Relaxed structures from a DFT study of the reaction SiH4(g) → SiH3* + H* (dissociative adsorption) at the two atoms of one dimer (bare Ge and bare Ge) on clean Ge(001)-2×1, strained by −3.0% in its plane

They can include metastable forms and reference structures, such as a clean host or a free molecule. Learned potentials proposed many of the starting structures, and made any amorphous part.

A slab (Ge112H36Si), relaxed in r2SCAN+rVV10 with the first 64 atoms held:
149
Lattice="15.5209 0 0 0 15.5209 0 0 0 25" pbc="T T F"
H 1.94 0.792 6
H 5.82 0.792 6
H 9.701 0.792 6
H 13.581 0.792 6
H 1.94 3.088 6
H 5.82 3.088 6
H 9.701 3.088 6
H 13.581 3.088 6
H 1.94 4.672 6
H 5.82 4.672 6
H 9.701 4.672 6
H 13.581 4.672 6
H 1.94 6.968 6
H 5.82 6.968 6
H 9.701 6.968 6
H 13.581 6.968 6
H 1.94 8.552 6
H 5.82 8.552 6
H 9.701 8.552 6
H 13.581 8.552 6
H 1.94 10.849 6
H 5.82 10.849 6
H 9.701 10.849 6
H 13.581 10.849 6
H 1.94 12.433 6
H 5.82 12.433 6
H 9.701 12.433 6
H 13.581 12.433 6
H 1.94 14.729 6
H 5.82 14.729 6
H 9.701 14.729 6
H 13.581 14.729 6
Ge 1.94 1.94 7.026
Ge 5.82 1.94 7.026
Ge 9.701 1.94 7.026
Ge 13.581 1.94 7.026
Ge 1.94 5.82 7.026
Ge 5.82 5.82 7.026
Ge 9.701 5.82 7.026
Ge 13.581 5.82 7.026
Ge 1.94 9.701 7.026
Ge 5.82 9.701 7.026
Ge 9.701 9.701 7.026
Ge 13.581 9.701 7.026
Ge 1.94 13.581 7.026
Ge 5.82 13.581 7.026
Ge 9.701 13.581 7.026
Ge 13.581 13.581 7.026
Ge 0 1.94 8.47
Ge 3.88 1.94 8.47
Ge 7.76 1.94 8.47
Ge 11.641 1.94 8.47
Ge 0 5.82 8.47
Ge 3.88 5.82 8.47
Ge 7.76 5.82 8.47
Ge 11.641 5.82 8.47
Ge 0 9.701 8.47
Ge 3.88 9.701 8.47
Ge 7.76 9.701 8.47
Ge 11.641 9.701 8.47
Ge 0 13.581 8.47
Ge 3.88 13.581 8.47
Ge 7.76 13.581 8.47
Ge 11.641 13.581 8.47
Ge 3.939 0 9.915
Ge 7.747 0 9.907
Ge 11.696 0 9.915
Ge 15.507 0 9.906
Ge 3.895 3.88 9.907
Ge 7.705 3.881 9.916
Ge 11.656 3.878 9.904
Ge 15.464 3.881 9.915
Ge 3.938 7.76 9.915
Ge 7.746 7.761 9.906
Ge 11.697 7.76 9.912
Ge 15.508 7.761 9.906
Ge 3.895 11.641 9.907
Ge 7.704 11.64 9.917
Ge 11.655 11.642 9.904
Ge 15.462 11.641 9.915
Ge 1.961 0.002 11.273
Ge 1.92 3.882 11.274
Ge 9.686 3.874 11.272
Ge 1.961 7.762 11.275
Ge 9.721 7.759 11.27
Ge 1.919 11.642 11.273
Ge 9.684 11.637 11.274
Ge 9.72 15.519 11.278
Ge 5.853 0.001 11.437
Ge 13.611 0 11.434
Ge 5.789 3.883 11.436
Ge 13.548 3.88 11.433
Ge 5.851 7.761 11.435
Ge 13.612 7.761 11.431
Ge 5.789 11.641 11.437
Ge 13.546 11.642 11.433
Ge 1.939 1.941 12.698
Ge 9.699 1.938 12.704
Ge 1.938 5.822 12.7
Ge 9.7 5.814 12.685
Ge 1.935 9.703 12.699
Ge 9.696 9.698 12.694
Ge 1.938 13.582 12.697
Ge 9.699 13.576 12.699
Ge 5.82 1.942 12.921
Ge 13.579 1.94 12.918
Ge 5.82 5.823 12.923
Ge 13.573 5.821 12.915
Ge 5.818 9.7 12.921
Ge 13.569 9.701 12.914
Ge 5.82 13.581 12.923
Ge 13.577 13.581 12.92
Ge 3.811 1.807 14.304
Ge 11.573 1.804 14.308
Ge 0.066 2.076 14.302
Ge 7.825 2.08 14.312
Ge 0.061 5.679 14.299
Ge 7.846 5.684 14.277
Ge 3.81 5.963 14.308
Ge 11.565 5.97 14.296
Ge 3.808 9.568 14.304
Ge 11.564 9.555 14.303
Ge 0.056 9.843 14.299
Ge 7.837 9.84 14.286
Ge 0.066 13.442 14.302
Ge 7.83 13.442 14.307
Ge 3.809 13.723 14.303
Ge 11.569 13.718 14.307
Ge 0.975 -0.001 15.12
Ge 8.738 0.001 15.124
Ge 2.9 3.884 15.123
Ge 10.668 3.887 15.112
Ge 0.958 7.762 15.113
Ge 2.898 11.646 15.121
Ge 10.661 11.637 15.118
Ge 8.699 7.761 15.194
Ge 3.344 0.004 15.973
Ge 11.107 0.001 15.976
Ge 0.53 3.88 15.972
Ge 8.301 3.896 15.962
Ge 3.321 7.768 15.967
Ge 11.122 7.76 15.991
Ge 0.528 11.64 15.972
Ge 8.292 11.63 15.968
H 7.842 7.845 17.011
H 6.049 6.253 17.362
Si 6.873 7.277 18.037
H 6.066 8.422 18.509
H 7.701 6.698 19.116

A slab (Ge112H36Si), relaxed in r2SCAN+rVV10 with the first 64 atoms held:
149
Lattice="15.5209 0 0 0 15.5209 0 0 0 25" pbc="T T F"
H 1.94 0.792 6
H 5.82 0.792 6
H 9.701 0.792 6
H 13.581 0.792 6
H 1.94 3.088 6
H 5.82 3.088 6
H 9.701 3.088 6
H 13.581 3.088 6
H 1.94 4.672 6
H 5.82 4.672 6
H 9.701 4.672 6
H 13.581 4.672 6
H 1.94 6.968 6
H 5.82 6.968 6
H 9.701 6.968 6
H 13.581 6.968 6
H 1.94 8.552 6
H 5.82 8.552 6
H 9.701 8.552 6
H 13.581 8.552 6
H 1.94 10.849 6
H 5.82 10.849 6
H 9.701 10.849 6
H 13.581 10.849 6
H 1.94 12.433 6
H 5.82 12.433 6
H 9.701 12.433 6
H 13.581 12.433 6
H 1.94 14.729 6
H 5.82 14.729 6
H 9.701 14.729 6
H 13.581 14.729 6
Ge 1.94 1.94 7.026
Ge 5.82 1.94 7.026
Ge 9.701 1.94 7.026
Ge 13.581 1.94 7.026
Ge 1.94 5.82 7.026
Ge 5.82 5.82 7.026
Ge 9.701 5.82 7.026
Ge 13.581 5.82 7.026
Ge 1.94 9.701 7.026
Ge 5.82 9.701 7.026
Ge 9.701 9.701 7.026
Ge 13.581 9.701 7.026
Ge 1.94 13.581 7.026
Ge 5.82 13.581 7.026
Ge 9.701 13.581 7.026
Ge 13.581 13.581 7.026
Ge 0 1.94 8.47
Ge 3.88 1.94 8.47
Ge 7.76 1.94 8.47
Ge 11.641 1.94 8.47
Ge 0 5.82 8.47
Ge 3.88 5.82 8.47
Ge 7.76 5.82 8.47
Ge 11.641 5.82 8.47
Ge 0 9.701 8.47
Ge 3.88 9.701 8.47
Ge 7.76 9.701 8.47
Ge 11.641 9.701 8.47
Ge 0 13.581 8.47
Ge 3.88 13.581 8.47
Ge 7.76 13.581 8.47
Ge 11.641 13.581 8.47
Ge 3.938 0 9.915
Ge 7.747 0 9.907
Ge 11.697 0 9.915
Ge 15.504 0 9.906
Ge 3.894 3.88 9.906
Ge 7.705 3.881 9.916
Ge 11.657 3.878 9.904
Ge 15.462 3.881 9.915
Ge 3.938 7.76 9.913
Ge 7.748 7.761 9.905
Ge 11.699 7.76 9.913
Ge 15.506 7.761 9.907
Ge 3.894 11.641 9.905
Ge 7.705 11.641 9.915
Ge 11.656 11.642 9.904
Ge 15.461 11.641 9.915
Ge 1.959 0.001 11.271
Ge 9.721 0 11.277
Ge 1.919 3.881 11.273
Ge 9.686 3.878 11.272
Ge 1.961 7.76 11.271
Ge 9.723 7.76 11.271
Ge 1.919 11.64 11.272
Ge 9.685 11.64 11.273
Ge 5.853 0 11.435
Ge 13.61 0 11.436
Ge 5.788 3.88 11.433
Ge 13.547 3.884 11.437
Ge 5.852 7.76 11.432
Ge 13.611 7.761 11.435
Ge 5.788 11.643 11.433
Ge 13.547 11.639 11.437
Ge 1.935 1.94 12.697
Ge 9.698 1.941 12.702
Ge 1.94 5.821 12.696
Ge 9.7 5.816 12.688
Ge 1.939 9.7 12.696
Ge 9.699 9.702 12.692
Ge 1.937 13.582 12.694
Ge 9.698 13.579 12.699
Ge 5.818 1.94 12.918
Ge 13.575 1.942 12.919
Ge 5.818 5.82 12.917
Ge 13.571 5.824 12.924
Ge 5.817 9.701 12.913
Ge 13.571 9.699 12.922
Ge 5.819 13.581 12.921
Ge 13.576 13.58 12.922
Ge 3.808 1.802 14.3
Ge 11.569 1.807 14.309
Ge 0.063 2.077 14.303
Ge 7.823 2.076 14.307
Ge 0.067 5.682 14.3
Ge 7.841 5.678 14.274
Ge 3.812 5.959 14.302
Ge 11.56 5.975 14.307
Ge 3.813 9.566 14.301
Ge 11.561 9.553 14.309
Ge 0.065 9.838 14.299
Ge 7.835 9.845 14.275
Ge 0.067 13.442 14.301
Ge 7.826 13.44 14.307
Ge 3.808 13.722 14.3
Ge 11.567 13.719 14.308
Ge 0.974 0 15.119
Ge 8.737 -0.002 15.124
Ge 2.901 3.881 15.118
Ge 10.659 3.889 15.117
Ge 0.976 7.76 15.12
Ge 2.901 11.643 15.117
Ge 10.655 11.638 15.117
Ge 8.681 7.763 15.184
Ge 3.342 0.002 15.971
Ge 11.104 0.002 15.976
Ge 0.533 3.881 15.97
Ge 8.291 3.89 15.961
Ge 3.346 7.763 15.968
Ge 11.09 7.764 15.998
Ge 0.535 11.639 15.969
Ge 8.287 11.625 15.966
H 7.603 7.869 16.879
H 6.262 6.496 18.324
Si 7.53 7.253 18.268
H 8.707 6.381 18.445
H 7.546 8.392 19.21

A slab (Ge112H36Si), relaxed in r2SCAN+rVV10 with the first 64 atoms held:
149
Lattice="15.5209 0 0 0 15.5209 0 0 0 25" pbc="T T F"
H 1.94 0.792 6
H 5.82 0.792 6
H 9.701 0.792 6
H 13.581 0.792 6
H 1.94 3.088 6
H 5.82 3.088 6
H 9.701 3.088 6
H 13.581 3.088 6
H 1.94 4.672 6
H 5.82 4.672 6
H 9.701 4.672 6
H 13.581 4.672 6
H 1.94 6.968 6
H 5.82 6.968 6
H 9.701 6.968 6
H 13.581 6.968 6
H 1.94 8.552 6
H 5.82 8.552 6
H 9.701 8.552 6
H 13.581 8.552 6
H 1.94 10.849 6
H 5.82 10.849 6
H 9.701 10.849 6
H 13.581 10.849 6
H 1.94 12.433 6
H 5.82 12.433 6
H 9.701 12.433 6
H 13.581 12.433 6
H 1.94 14.729 6
H 5.82 14.729 6
H 9.701 14.729 6
H 13.581 14.729 6
Ge 1.94 1.94 7.026
Ge 5.82 1.94 7.026
Ge 9.701 1.94 7.026
Ge 13.581 1.94 7.026
Ge 1.94 5.82 7.026
Ge 5.82 5.82 7.026
Ge 9.701 5.82 7.026
Ge 13.581 5.82 7.026
Ge 1.94 9.701 7.026
Ge 5.82 9.701 7.026
Ge 9.701 9.701 7.026
Ge 13.581 9.701 7.026
Ge 1.94 13.581 7.026
Ge 5.82 13.581 7.026
Ge 9.701 13.581 7.026
Ge 13.581 13.581 7.026
Ge 0 1.94 8.47
Ge 3.88 1.94 8.47
Ge 7.76 1.94 8.47
Ge 11.641 1.94 8.47
Ge 0 5.82 8.47
Ge 3.88 5.82 8.47
Ge 7.76 5.82 8.47
Ge 11.641 5.82 8.47
Ge 0 9.701 8.47
Ge 3.88 9.701 8.47
Ge 7.76 9.701 8.47
Ge 11.641 9.701 8.47
Ge 0 13.581 8.47
Ge 3.88 13.581 8.47
Ge 7.76 13.581 8.47
Ge 11.641 13.581 8.47
Ge 3.938 0 9.915
Ge 7.747 0 9.907
Ge 11.698 0 9.915
Ge 15.507 0.001 9.906
Ge 3.894 3.88 9.907
Ge 7.702 3.881 9.915
Ge 11.656 3.877 9.902
Ge 15.464 3.88 9.915
Ge 3.938 7.761 9.915
Ge 7.746 7.761 9.907
Ge 11.699 7.761 9.913
Ge 15.509 7.761 9.907
Ge 3.894 11.64 9.908
Ge 7.701 11.64 9.917
Ge 11.652 11.64 9.905
Ge 15.463 11.641 9.915
Ge 1.96 0.002 11.273
Ge 9.721 -0.001 11.275
Ge 1.92 3.881 11.276
Ge 9.684 3.871 11.268
Ge 1.962 7.762 11.276
Ge 9.722 7.76 11.271
Ge 1.919 11.639 11.276
Ge 9.679 11.636 11.276
Ge 5.853 -0.001 11.435
Ge 13.612 0.001 11.434
Ge 5.787 3.883 11.437
Ge 13.548 3.878 11.431
Ge 5.852 7.763 11.436
Ge 13.613 7.76 11.433
Ge 5.787 11.64 11.439
Ge 13.546 11.643 11.431
Ge 1.939 1.94 12.699
Ge 9.698 1.938 12.702
Ge 1.941 5.821 12.701
Ge 9.707 5.812 12.681
Ge 1.94 9.7 12.705
Ge 9.698 9.696 12.703
Ge 1.94 13.582 12.696
Ge 9.702 13.578 12.696
Ge 5.819 1.941 12.919
Ge 13.579 1.941 12.92
Ge 5.819 5.825 12.922
Ge 13.576 5.817 12.914
Ge 5.818 9.699 12.927
Ge 13.575 9.703 12.912
Ge 5.821 13.581 12.923
Ge 13.581 13.582 12.918
Ge 3.812 1.801 14.304
Ge 11.57 1.809 14.307
Ge 0.067 2.075 14.303
Ge 7.823 2.086 14.308
Ge 0.06 5.673 14.297
Ge 7.845 5.689 14.277
Ge 3.812 5.961 14.311
Ge 11.569 5.963 14.297
Ge 3.81 9.562 14.315
Ge 11.574 9.562 14.304
Ge 0.057 9.842 14.298
Ge 7.83 9.843 14.308
Ge 0.068 13.44 14.302
Ge 7.833 13.447 14.302
Ge 3.809 13.72 14.303
Ge 11.574 13.723 14.301
Ge 8.738 0.007 15.12
Ge 2.906 3.88 15.122
Ge 10.656 3.888 15.121
Ge 0.947 7.757 15.108
Ge 8.744 7.762 15.129
Ge 2.899 11.643 15.123
Ge 10.67 11.644 15.117
Ge 0.976 15.518 15.121
Ge 3.344 0 15.975
Ge 11.106 0.003 15.973
Ge 0.535 3.878 15.973
Ge 8.283 3.901 15.968
Ge 3.307 7.758 15.973
Ge 11.12 7.76 15.98
Ge 0.529 11.639 15.973
Ge 8.304 11.646 15.974
H 6.412 7.202 16.878
H 5.883 9.553 17.168
Si 6.536 8.374 17.784
H 7.984 8.666 17.968
H 5.922 8.054 19.093
